Relaxed structures: P63/mmc CrSb(10-10) on P63/mmc Nb2GaC(0001)

3 cells of CrSb(10-10) on 8 of Nb2GaC(0001), with [0001] along [1-100]; the film is strained by +0.2% and −1.6% in the plane and +0.8% along its normal. The learned potential PET-MAD placed the film on the substrate, for up to three pairs of terminations. DFT then relaxed up to 6 Å on each side of the interface, with the rest of the substrate held and the rest of the film rigid, and the same atoms of each slab alone.

The interface (16 C, 24 Cr, 16 Ga, 32 Nb and 24 Sb atoms), relaxed in r2SCAN+rVV10:
112
Lattice="0 5.4146 0 -12.5046 0 0 0 0 40.32" pbc="T T F"
Ga -12.501 1.801 6.82
Ga -9.375 1.801 6.82
Ga -6.249 1.801 6.82
Ga -3.123 1.801 6.82
Ga -10.938 4.508 6.82
Ga -7.812 4.508 6.82
Ga -4.686 4.508 6.82
Ga -1.56 4.508 6.82
Nb -10.944 0.902 8.922
Nb -7.817 0.902 8.922
Nb -4.691 0.902 8.922
Nb -1.565 0.902 8.922
Nb -9.38 3.61 8.922
Nb -6.254 3.61 8.922
Nb -3.128 3.61 8.922
Nb -0.002 3.61 8.922
C -9.382 0 10.146
C -6.256 0 10.146
C -3.129 0 10.146
C -0.003 0 10.146
C -10.945 2.707 10.146
C -7.819 2.707 10.146
C -4.692 2.707 10.146
C -1.566 2.707 10.146
Nb -9.381 1.805 11.372
Nb -6.255 1.805 11.372
Nb -3.129 1.805 11.372
Nb -0.003 1.805 11.372
Nb -10.944 4.512 11.372
Nb -7.818 4.512 11.372
Nb -4.692 4.512 11.372
Nb -1.566 4.512 11.372
Ga -10.941 0.902 13.534
Ga -7.815 0.902 13.534
Ga -4.689 0.902 13.534
Ga -1.563 0.902 13.534
Ga -9.378 3.61 13.534
Ga -6.252 3.61 13.534
Ga -3.126 3.61 13.534
Ga 0 3.61 13.534
Nb -9.374 1.804 15.691
Nb -6.231 1.817 15.726
Nb -3.15 1.818 15.728
Nb -0.008 1.803 15.691
Nb -10.942 4.492 15.688
Nb -7.811 4.506 15.69
Nb -4.69 4.534 15.724
Nb -1.571 4.507 15.69
C -6.249 0.043 16.947
C -10.942 2.689 16.932
C -12.485 5.389 16.9
C -9.4 5.386 16.901
C -3.133 0.043 16.95
C -7.821 2.705 16.959
C -4.689 2.715 16.996
C -1.562 2.705 16.96
Nb -10.942 0.865 18.112
Nb -7.854 0.867 18.085
Nb -1.528 0.868 18.089
Nb -12.495 3.628 18.144
Nb -6.252 3.657 18.113
Nb -3.127 3.656 18.117
Nb -9.39 3.627 18.152
Nb -4.693 0.914 18.267
Sb -6.747 2.026 20.347
Sb -2.684 1.999 20.344
Sb -10.965 2.518 20.333
Cr -8.99 0.745 21.142
Cr -4.708 3.641 21.113
Cr -0.433 0.751 21.16
Cr -8.777 3.587 21.385
Cr -0.661 3.591 21.359
Cr -4.719 0.772 21.518
Sb -10.967 4.884 22.578
Sb -6.797 4.895 22.596
Sb -2.631 4.895 22.595
Sb -8.881 2.118 23.718
Sb -0.548 2.131 23.713
Sb -4.715 2.303 23.752
Cr -10.967 3.522 24.95
Cr -10.969 0.828 24.978
Cr -6.786 0.842 24.97
Cr -2.642 0.844 24.967
Cr -6.819 3.538 24.985
Cr -2.612 3.538 24.985
Sb -8.883 4.895 26.163
Sb -4.715 4.895 26.163
Sb -0.547 4.895 26.163
Sb -10.967 2.188 27.374
Sb -6.799 2.188 27.374
Sb -2.631 2.188 27.374
Cr -8.883 0.834 28.584
Cr -4.715 0.834 28.584
Cr -0.547 0.834 28.584
Cr -8.883 3.541 28.584
Cr -4.715 3.541 28.584
Cr -0.547 3.541 28.584
Sb -10.967 4.895 29.794
Sb -6.799 4.895 29.794
Sb -2.631 4.895 29.794
Sb -8.883 2.188 31.005
Sb -4.715 2.188 31.005
Sb -0.547 2.188 31.005
Cr -10.967 0.834 32.215
Cr -6.799 0.834 32.215
Cr -2.631 0.834 32.215
Cr -10.967 3.541 32.215
Cr -6.799 3.541 32.215
Cr -2.631 3.541 32.215
Sb -8.883 4.895 33.425
Sb -4.715 4.895 33.425
Sb -0.547 4.895 33.425

The strained slab of P63/mmc CrSb(10-10) alone (24 Cr and 24 Sb atoms), relaxed in r2SCAN+rVV10:
48
Lattice="0 5.4146 0 -12.5046 0 0 0 0 26.88" pbc="T T F"
Sb -10.979 2.163 6.899
Sb -6.811 2.163 6.899
Sb -2.643 2.163 6.899
Cr -8.895 0.828 8.057
Cr -4.727 0.828 8.057
Cr -0.559 0.828 8.057
Cr -8.895 3.499 8.057
Cr -4.727 3.499 8.057
Cr -0.559 3.499 8.057
Sb -10.979 4.87 9.188
Sb -6.811 4.87 9.188
Sb -2.643 4.87 9.188
Sb -8.895 2.163 10.472
Sb -4.727 2.163 10.472
Sb -0.559 2.163 10.472
Cr -10.979 0.804 11.645
Cr -6.811 0.804 11.645
Cr -2.643 0.804 11.645
Cr -10.979 3.522 11.645
Cr -6.811 3.522 11.645
Cr -2.643 3.522 11.645
Sb -8.895 4.87 12.835
Sb -4.727 4.87 12.835
Sb -0.559 4.87 12.835
Sb -10.979 2.163 14.045
Sb -6.811 2.163 14.045
Sb -2.643 2.163 14.045
Cr -8.895 0.809 15.256
Cr -4.727 0.809 15.256
Cr -0.559 0.809 15.256
Cr -8.895 3.517 15.256
Cr -4.727 3.517 15.256
Cr -0.559 3.517 15.256
Sb -10.979 4.87 16.466
Sb -6.811 4.87 16.466
Sb -2.643 4.87 16.466
Sb -8.895 2.163 17.676
Sb -4.727 2.163 17.676
Sb -0.559 2.163 17.676
Cr -10.979 0.809 18.887
Cr -6.811 0.809 18.887
Cr -2.643 0.809 18.887
Cr -10.979 3.517 18.887
Cr -6.811 3.517 18.887
Cr -2.643 3.517 18.887
Sb -8.895 4.87 20.097
Sb -4.727 4.87 20.097
Sb -0.559 4.87 20.097

The interface (16 C, 24 Cr, 16 Ga, 32 Nb and 24 Sb atoms), relaxed in r2SCAN+rVV10:
112
Lattice="0 5.4146 0 -12.5046 0 0 0 0 40.32" pbc="T T F"
Nb -12.502 1.804 7.013
Nb -9.376 1.804 7.013
Nb -6.25 1.804 7.013
Nb -3.123 1.804 7.013
Nb -10.939 4.512 7.013
Nb -7.813 4.512 7.013
Nb -4.686 4.512 7.013
Nb -1.56 4.512 7.013
C -10.939 2.706 8.176
C -7.813 2.706 8.176
C -4.686 2.706 8.176
C -1.56 2.706 8.176
C -12.502 5.413 8.176
C -9.376 5.413 8.176
C -6.25 5.413 8.176
C -3.123 5.413 8.176
Nb -10.938 0.903 9.387
Nb -7.811 0.903 9.387
Nb -4.685 0.903 9.387
Nb -1.559 0.903 9.387
Nb -12.501 3.61 9.387
Nb -9.375 3.61 9.387
Nb -6.248 3.61 9.387
Nb -3.122 3.61 9.387
Ga -9.378 1.805 11.549
Ga -6.252 1.805 11.549
Ga -3.126 1.805 11.549
Ga 0 1.805 11.549
Ga -10.941 4.512 11.549
Ga -7.815 4.512 11.549
Ga -4.689 4.512 11.549
Ga -1.563 4.512 11.549
Nb -10.927 0.896 13.707
Nb -7.814 0.898 13.719
Nb -4.699 0.896 13.706
Nb -1.561 0.903 13.687
Nb -12.497 3.614 13.694
Nb -9.371 3.618 13.71
Nb -6.256 3.617 13.71
Nb -3.13 3.613 13.694
C -10.946 2.714 14.926
C -7.813 2.714 14.938
C -4.681 2.713 14.927
C -1.562 2.716 14.918
C -12.49 5.411 14.919
C -3.135 5.411 14.918
C -9.365 5.405 14.959
C -6.264 5.405 14.957
Nb -12.5 1.798 16.125
Nb -9.38 1.812 16.136
Nb -6.248 1.809 16.137
Nb -3.126 1.795 16.127
Nb -1.559 4.53 16.129
Nb -10.938 4.51 16.174
Nb -7.815 4.51 16.2
Nb -4.69 4.511 16.169
Ga -7.819 1.176 18.2
Ga -2.921 3.407 18.249
Ga -10.924 1.046 18.267
Ga -4.701 1.024 18.296
Ga -0.241 3.4 18.265
Ga -1.553 0.965 18.43
Ga -9.61 3.341 18.499
Ga -5.973 3.345 18.474
Sb -7.754 4.857 20.107
Sb -11.883 4.913 20.239
Sb -3.61 4.917 20.267
Cr -9.826 0.957 21.148
Cr -5.671 0.943 21.155
Cr -1.497 0.856 21.186
Cr -1.485 3.492 21.185
Cr -9.802 3.569 21.218
Cr -5.705 3.565 21.22
Sb -11.902 2.208 22.403
Sb -7.75 2.209 22.414
Sb -3.593 2.216 22.399
Sb -9.826 4.941 23.604
Sb -5.673 4.942 23.607
Sb -1.495 4.925 23.601
Cr -11.909 0.868 24.81
Cr -7.75 0.871 24.813
Cr -3.586 0.869 24.809
Cr -11.918 3.574 24.804
Cr -7.749 3.574 24.816
Cr -3.579 3.575 24.803
Sb -9.832 2.225 26.003
Sb -5.664 2.225 26.003
Sb -1.496 2.225 26.003
Sb -11.916 4.932 27.213
Sb -7.748 4.932 27.213
Sb -3.58 4.932 27.213
Cr -9.832 0.871 28.424
Cr -5.664 0.871 28.424
Cr -1.496 0.871 28.424
Cr -9.832 3.578 28.424
Cr -5.664 3.578 28.424
Cr -1.496 3.578 28.424
Sb -11.916 2.225 29.634
Sb -7.748 2.225 29.634
Sb -3.58 2.225 29.634
Sb -9.832 4.932 30.844
Sb -5.664 4.932 30.844
Sb -1.496 4.932 30.844
Cr -11.916 0.871 32.055
Cr -7.748 0.871 32.055
Cr -3.58 0.871 32.055
Cr -11.916 3.578 32.055
Cr -7.748 3.578 32.055
Cr -3.58 3.578 32.055
Sb -9.832 2.225 33.265
Sb -5.664 2.225 33.265
Sb -1.496 2.225 33.265
